Relaxed surfaces of GdZrSb (I4/mmm)

Miller indices refer to the conventional cell with roughly a = 4.3 Å, c = 16.8 Å. A slab's termination, or an adsorbate's site, needn't be the most stable one. Unless it was free, the lattice is the bulk crystal's, which may come from another functional.

A (001) slab (2 Gd, 2 Sb and 2 Zr atoms, net moment 14.4 μB), relaxed in RPBE:
6
Lattice="4.3464 0 0 0 4.3464 0 0 0 21.4119" pbc="T T F"
Gd 0 0 7.9
Sb 2.173 2.173 8.491
Zr 2.173 0 10.706
Zr 0 2.173 10.706
Sb 2.173 2.173 12.921
Gd 0 0 13.512

A (001) slab with N added as an adsorbate (4 Gd, 1 N, 4 Sb and 4 Zr atoms, net moment 28.5 μB), relaxed in RPBE with the first 8 atoms held:
13
Lattice="4.3464 4.3464 0 -4.3464 4.3464 0 0 0 21.4119" pbc="T T F"
Gd 0 0 6.65
Gd 0 4.346 6.65
Sb -2.173 2.173 7.241
Sb 2.173 2.173 7.241
Zr 0 2.173 9.456
Zr -2.173 4.346 9.456
Zr 2.173 4.346 9.456
Zr 0 6.52 9.456
N 0 2.173 11.62
Sb -1.906 6.52 11.719
Sb 1.906 6.52 11.719
Gd 0 0.143 12.35
Gd 0 4.204 12.35
